Relaxed point defects in SnNbO4 (Cm)

Each is one defect in a periodic cell, named by the atoms that it adds and removes. Nearby atoms may have rearranged, and its site needn't be the most stable one. Unless it was free, the lattice is the bulk crystal's, which may come from another functional.

Fe in place of one Nb atom (FeNb11O48Sn12, charge -3, atomic moments summing to 3.9 μB), loosely relaxed in r2SCAN:
72
Lattice="6.3296 -5.7474 6.2455 6.3296 5.7474 6.2455 -6.8898 -5.7474 6.2954" pbc="T T T"
Sn 0.031 -0.003 0.071
O 1.122 -1.981 2.934
Sn -1.046 -1.91 3.215
Fe 1.718 -0.001 3.198
O 3.598 -0.004 3.831
O 1.598 -3.926 5.129
O 1.645 0.004 5.179
O -0.964 -2.055 5.251
O -2.974 -3.838 5.836
O 3.669 -1.967 5.915
Nb 3.486 -0.002 5.932
O 3.679 1.963 5.914
Nb 3.502 -3.859 6.032
Sn -0.244 -0.001 6.107
Sn -0.269 -3.921 6.267
O 4.764 -0.003 7.505
O -4.497 -5.75 7.605
O -1.843 -5.747 7.555
O 4.76 -3.971 7.56
O 2.216 -3.894 7.608
O -1.865 -1.929 7.583
O 2.208 -0.003 7.606
O 4.76 3.97 7.56
O 0.87 -5.749 9.22
O 7.449 -3.769 9.178
O 0.869 -1.938 9.209
O 7.464 -0.002 9.173
Nb 8.043 -1.944 9.343
Nb 1.465 -0.002 9.316
Nb 8.044 1.941 9.342
Nb 1.471 -7.66 9.359
Nb 1.471 -3.839 9.359
O 5.848 -1.902 9.436
Sn 5.194 -0.001 9.423
O 5.849 1.898 9.43
O -0.717 -7.659 9.51
Sn -1.408 -5.75 9.473
O -0.717 -3.841 9.516
Sn 5.283 -3.841 9.461
Sn -1.369 -1.924 9.49
O 5.833 -5.749 9.789
O 3.295 -7.716 10.044
O 3.295 -3.783 10.044
O 9.901 -2.014 10.029
O 9.901 2.008 10.029
O 3.256 -0.004 10.052
O 1.316 -7.6 11.392
O 1.316 -3.898 11.392
O 7.928 -1.826 11.375
O 1.224 -0.004 11.354
O 5.463 0 11.435
O -1.219 -9.55 11.518
O -1.193 -5.754 11.515
O 5.364 -3.699 11.497
O -1.219 -1.947 11.518
O 10.167 -0.002 11.897
O 3.535 -5.75 11.974
O 3.358 -1.913 12.083
Nb 3.218 -7.67 12.328
Nb 3.218 -3.829 12.327
Nb 9.832 -1.893 12.278
Nb 3.015 -0.002 12.449
Sn 6.059 -1.83 12.51
Sn -0.508 -7.644 12.559
Sn -0.511 -3.858 12.556
O 4.462 -3.822 13.829
O 1.925 -7.591 13.862
O 1.923 -3.909 13.861
O 8.544 -1.863 13.853
O 7.2 -3.814 15.457
O 5.585 -5.749 15.701
Sn 4.961 -3.827 15.735

Fe in place of one Nb atom (FeNb11O48Sn12, charge -1, atomic moments summing to 3.9 μB), loosely relaxed in r2SCAN:
72
Lattice="6.3296 -5.7474 6.2455 6.3296 5.7474 6.2455 -6.8898 -5.7474 6.2954" pbc="T T T"
O 1.158 -1.985 3.025
Sn -0.985 -1.898 3.197
Fe 1.755 -0.002 3.266
O 3.611 -0.004 3.882
O 1.634 -3.887 5.18
O -0.997 -2.234 5.259
O 1.719 0 5.254
O -3.316 -3.87 5.905
Nb 3.491 -3.854 5.995
O 3.87 -1.992 5.969
Nb 3.56 -0.002 5.969
O 3.87 1.987 5.971
Sn -0.233 -0.002 6.054
Sn 6.179 -5.75 6.309
Sn -0.172 -3.953 6.305
O -5.208 -5.75 7.48
O 5.086 -4.35 7.505
O 4.831 -0.004 7.541
O 5.088 4.342 7.504
O 2.443 -3.846 7.638
O -1.882 -2.086 7.554
O -2.32 -5.748 7.651
O 2.284 -0.003 7.652
O 0.825 -5.749 9.063
O 0.882 -1.964 9.182
Nb 1.48 -7.643 9.336
Nb 1.48 -3.855 9.337
O 7.487 -3.768 9.27
O 5.864 -1.9 9.322
Nb 8.082 -1.93 9.294
Nb 1.449 -0.002 9.3
O 7.503 -0.003 9.284
O 5.864 1.894 9.324
Nb 8.083 1.925 9.294
Sn 5.344 -3.855 9.443
Sn -1.363 -1.914 9.446
Sn -1.421 -5.749 9.455
Sn 5.176 -0.003 9.484
O -0.734 -7.66 9.604
O -0.735 -3.838 9.602
O 3.354 -7.703 10.026
O 5.826 -5.75 10.023
O 3.354 -3.796 10.028
O 9.917 -2.036 10.018
O 9.917 2.03 10.019
O 3.187 -0.001 10.197
O 1.371 -7.478 11.305
O 1.37 -4.016 11.305
O 0.957 -0.002 11.321
O 7.963 -1.865 11.426
O -1.211 -9.749 11.49
O -1.165 -5.749 11.52
O 5.334 -3.519 11.505
O -1.211 -1.751 11.489
O 5.536 -0.004 11.481
O 10.134 -0.003 11.872
O 3.545 -5.748 12.101
O 3.014 -1.88 12.151
Nb 9.82 -1.898 12.24
Nb 3.27 -7.703 12.26
Nb 3.271 -3.796 12.261
Sn -0.478 -7.624 12.496
Sn -0.478 -3.872 12.496
Nb 2.685 -0.002 12.481
Sn 6.157 -1.8 12.552
O 1.887 -7.546 13.838
O 1.89 -3.956 13.839
O 4.45 -3.662 13.801
O 8.772 -1.905 13.882
O 7.213 -3.787 15.429
O 5.585 -5.749 15.464
Sn 4.967 -3.837 15.693

Fe in place of one Nb atom (FeNb11O48Sn12, charge +1, atomic moments summing to 4 μB), loosely relaxed in r2SCAN:
72
Lattice="6.3296 -5.7474 6.2455 6.3296 5.7474 6.2455 -6.8898 -5.7474 6.2954" pbc="T T T"
O 1.156 -1.934 3.012
Sn -1.018 -1.914 3.17
Fe 1.757 -0.003 3.283
O 3.568 -0.002 3.901
O 1.614 -3.761 5.159
O 1.604 -0.004 5.221
O -0.922 -2.109 5.265
O -3.121 -3.879 5.842
Nb 3.516 -3.86 5.968
O 3.822 -1.955 5.956
Nb 3.532 -0.002 6.027
O 3.823 1.95 5.959
Sn -0.16 -3.911 6.304
Sn 6.281 -5.749 6.381
O -5.105 -5.75 7.508
O 5.073 -4.357 7.482
O 5.074 4.352 7.481
O 2.44 -3.818 7.648
O -1.893 -2.042 7.562
O 2.214 -0.001 7.625
O 4.8 -0.005 7.56
O -2.3 -5.75 7.685
O 0.803 -5.748 9.067
Nb 1.5 -7.64 9.321
Nb 1.501 -3.857 9.321
O 7.486 -3.82 9.257
O 0.895 -1.962 9.254
Nb 8.07 -1.953 9.333
O 5.879 -1.907 9.325
Nb 1.466 -0.001 9.315
O 7.526 -0.003 9.296
O 5.879 1.901 9.324
Nb 8.07 1.947 9.332
Sn 5.312 -3.839 9.416
Sn -1.349 -1.893 9.446
Sn -1.422 -5.748 9.488
Sn 5.203 -0.003 9.503
O -0.739 -7.676 9.688
O -0.74 -3.82 9.688
O 5.797 -5.75 9.931
O 3.352 -7.724 10.042
O 3.352 -3.776 10.042
O 9.917 -2.022 10.017
O 9.917 2.016 10.017
O 3.213 -0.002 10.166
O 1.399 -7.396 11.329
O 1.398 -4.097 11.328
O 7.944 -1.992 11.405
O 1.024 -0.001 11.36
O -1.313 -9.913 11.479
O 5.408 -3.644 11.51
O -1.312 -1.587 11.479
O 5.544 -0.003 11.5
O -1.209 -5.749 11.552
O 9.726 -0.003 11.966
O 3.755 -5.749 12.051
Sn 5.948 -5.75 12.089
O 3.21 -1.873 12.086
Nb 9.845 -1.89 12.215
Nb 3.223 -7.71 12.304
Nb 3.223 -3.79 12.305
Sn -0.462 -7.615 12.442
Sn -0.462 -3.881 12.44
Sn 6.169 -1.841 12.55
Nb 2.794 -0.003 12.462
O 1.858 -7.587 13.829
O 1.859 -3.915 13.829
O 4.437 -3.706 13.808
O 8.769 -1.934 13.894
O 5.644 -5.748 15.368
O 7.225 -3.787 15.502
Sn 4.981 -3.856 15.692

Fe in place of one Nb atom (FeNb11O48Sn12, charge -2, atomic moments summing to 4.8 μB), loosely relaxed in r2SCAN:
72
Lattice="6.3296 -5.7474 6.2455 6.3296 5.7474 6.2455 -6.8898 -5.7474 6.2954" pbc="T T T"
O 1.126 -1.938 2.946
Sn -1.051 -1.912 3.212
Fe 1.753 -0.001 3.176
O 3.596 -0.008 3.807
O 1.587 -3.832 5.135
O 1.653 0.007 5.13
O -0.974 -2.066 5.249
O -2.963 -3.846 5.813
O 3.732 -1.943 5.871
Nb 3.503 -0.003 5.941
O 3.743 1.937 5.868
Nb 3.501 -3.853 6.036
Sn -0.252 -0.001 6.056
Sn -0.26 -3.899 6.279
Sn -6.79 -5.752 6.391
O 4.781 -0.002 7.508
O -4.48 -5.749 7.614
O -1.848 -5.745 7.563
O 4.755 -3.947 7.557
O 2.218 -3.846 7.614
O -1.883 -1.953 7.584
O 2.205 -0.006 7.586
O 4.754 3.947 7.557
O 0.869 -5.75 9.213
O 7.453 -3.811 9.188
O 0.873 -1.931 9.222
O 7.493 -0.001 9.226
Nb 8.049 -1.953 9.349
Nb 1.473 -0.003 9.311
Nb 8.05 1.951 9.349
Nb 1.472 -7.663 9.364
Nb 1.471 -3.836 9.364
O 5.869 -1.904 9.414
Sn 5.211 0 9.431
O 5.871 1.903 9.405
Sn -1.391 -5.751 9.473
Sn 5.278 -3.839 9.458
Sn -1.368 -1.913 9.486
O -0.72 -7.67 9.55
O -0.722 -3.831 9.56
O 5.822 -5.749 9.817
O 3.294 -7.692 10.048
O 3.295 -3.804 10.048
O 9.9 -1.992 10.036
O 3.262 -0.002 10.042
O 9.901 1.985 10.036
O 1.318 -7.616 11.394
O 1.32 -3.883 11.393
O 7.917 -1.92 11.38
O 1.238 -0.009 11.357
O 5.436 0.003 11.448
O -1.245 -9.639 11.52
O -1.223 -5.756 11.515
O 5.356 -3.691 11.495
O -1.247 -1.859 11.52
O 3.52 -5.749 11.998
O 9.947 -0.003 11.968
O 3.376 -1.904 12.06
Nb 3.213 -7.673 12.326
Nb 3.214 -3.825 12.325
Nb 9.829 -1.899 12.281
Nb 3.059 -0.001 12.432
Sn -0.528 -7.66 12.544
Sn -0.531 -3.843 12.539
Sn 6.065 -1.85 12.521
O 4.447 -3.799 13.829
O 1.904 -7.608 13.869
O 1.903 -3.889 13.869
O 8.545 -1.917 13.859
O 7.205 -3.823 15.472
O 5.605 -5.75 15.641
Sn 4.962 -3.84 15.731

Fe in place of one Nb atom (FeNb11O48Sn12, atomic moments summing to 4.9 μB), loosely relaxed in r2SCAN:
72
Lattice="6.3296 -5.7474 6.2455 6.3296 5.7474 6.2455 -6.8898 -5.7474 6.2954" pbc="T T T"
O 1.165 -1.925 3.038
Sn -0.991 -1.894 3.191
Fe 1.762 -0.003 3.296
O 3.605 -0.004 3.851
O 1.618 -3.752 5.173
O 1.716 -0.002 5.228
O -1.01 -2.234 5.257
O -3.305 -3.87 5.891
O 3.866 -1.959 5.934
O 3.866 1.953 5.935
Nb 3.507 -3.855 5.973
Nb 3.579 -0.002 5.991
Sn -0.245 -0.003 6.05
Sn -0.147 -3.929 6.312
Sn 6.261 -5.75 6.372
O -5.139 -5.75 7.51
O 5.092 -4.361 7.495
O 4.839 -0.005 7.549
O 5.094 4.355 7.494
O -2.276 -5.748 7.647
O 2.463 -3.79 7.647
O -1.9 -2.104 7.558
O 2.277 -0.002 7.646
O 0.809 -5.748 9.05
O 0.889 -1.954 9.221
Nb 1.49 -7.646 9.314
Nb 1.49 -3.851 9.315
O 7.495 -3.829 9.283
O 5.888 -1.913 9.287
Nb 8.075 -1.947 9.303
Nb 1.47 -0.001 9.314
O 7.524 -0.003 9.33
O 5.887 1.907 9.288
Nb 8.076 1.942 9.303
Sn 5.339 -3.859 9.436
Sn -1.363 -1.895 9.437
Sn -1.401 -5.749 9.454
Sn 5.214 -0.003 9.491
O -0.737 -7.68 9.674
O -0.738 -3.817 9.674
O 3.357 -7.688 10.023
O 5.825 -5.75 10.021
O 3.357 -3.81 10.024
O 9.911 -2.011 10.014
O 9.912 2.005 10.015
O 3.215 -0.002 10.189
O 1.394 -7.446 11.294
O 1.393 -4.049 11.295
O 0.989 -0.001 11.337
O 7.947 -2.001 11.418
O -1.316 -9.896 11.479
O -1.179 -5.749 11.528
O 5.32 -3.52 11.503
O -1.315 -1.605 11.479
O 5.545 -0.004 11.492
O 9.752 -0.003 11.974
O 3.552 -5.749 12.136
O 3.024 -1.881 12.137
Nb 3.274 -7.703 12.249
Nb 3.274 -3.796 12.25
Nb 9.835 -1.896 12.218
Sn -0.449 -7.628 12.437
Sn -0.449 -3.868 12.436
Nb 2.751 -0.002 12.47
Sn 6.184 -1.824 12.558
O 1.846 -7.573 13.837
O 1.848 -3.929 13.838
O 4.432 -3.645 13.804
O 8.792 -1.963 13.892
O 5.623 -5.748 15.408
O 7.219 -3.795 15.467
Sn 4.968 -3.855 15.684
